Relaxed crystal structures

Gd2CuO4 (Cmce), relaxed in r2SCAN:
{"group": "Cmce", "cell": {"a": 11.952, "b": 5.494, "c": 5.492}, "sites": [["Gd", "8d", 0.3488, 0, 0], ["Cu", "4a", 0, 0, 0], ["O", "8f", 0, 0.2804, 0.22], ["O", "8e", 0.25, 0.2429, 0.25]]}

Cu4O5 (C2/m), relaxed in r2SCAN:
{"group": "C2/m", "cell": {"a": 25.995, "b": 2.809, "c": 5.149, "beta": 100.59}, "sites": [["Cu", "4i", 0.5081, 0, 0.2634], ["Cu", "4i", 0.0996, 0, 0.046], ["Cu", "4i", 0.6505, 0, 0.5872], ["Cu", "4i", 0.2047, 0, 0.1339], ["O", "2a", 0, 0, 0], ["O", "2c", 0, 0, 0.5], ["O", "4i", 0.5957, 0, 0.2896], ["O", "4i", 0.6009, 0, 0.8084], ["O", "4i", 0.7001, 0, 0.3681], ["O", "4i", 0.7048, 0, 0.8856]]}

Cu3O4 (C2/m), relaxed in r2SCAN:
{"group": "C2/m", "cell": {"a": 10.995, "b": 2.805, "c": 5.004, "beta": 110.07}, "sites": [["Cu", "2a", 0, 0, 0], ["Cu", "4i", 0.6346, 0, 0.596], ["O", "4i", 0.1253, 0, 0.8307], ["O", "4i", 0.136, 0, 0.3468]]}

Cu4O5 (C2/c), relaxed in r2SCAN:
{"group": "C2/c", "cell": {"a": 13.069, "b": 4.559, "c": 6.511, "beta": 80.09}, "sites": [["Cu", "8f", 0.0942, 0.4942, 0.8176], ["Cu", "8f", 0.1913, -0.0062, 0.6045], ["O", "4e", 0, 0.2537, 0.25], ["O", "8f", 0.1012, 0.3068, 0.5634], ["O", "8f", 0.1978, 0.7799, 0.3517]]}

Cu4O4F (C2/c), relaxed in r2SCAN:
{"group": "C2/c", "cell": {"a": 14.231, "b": 4.334, "c": 6.609, "beta": 82.58}, "sites": [["Cu", "8f", 0.099, 0.4961, 0.8208], ["Cu", "8f", 0.1978, 0.0033, 0.6057], ["F", "4e", 0, 0.2483, 0.25], ["O", "8f", 0.1073, 0.2983, 0.566], ["O", "8f", 0.2016, 0.7847, 0.3564]]}
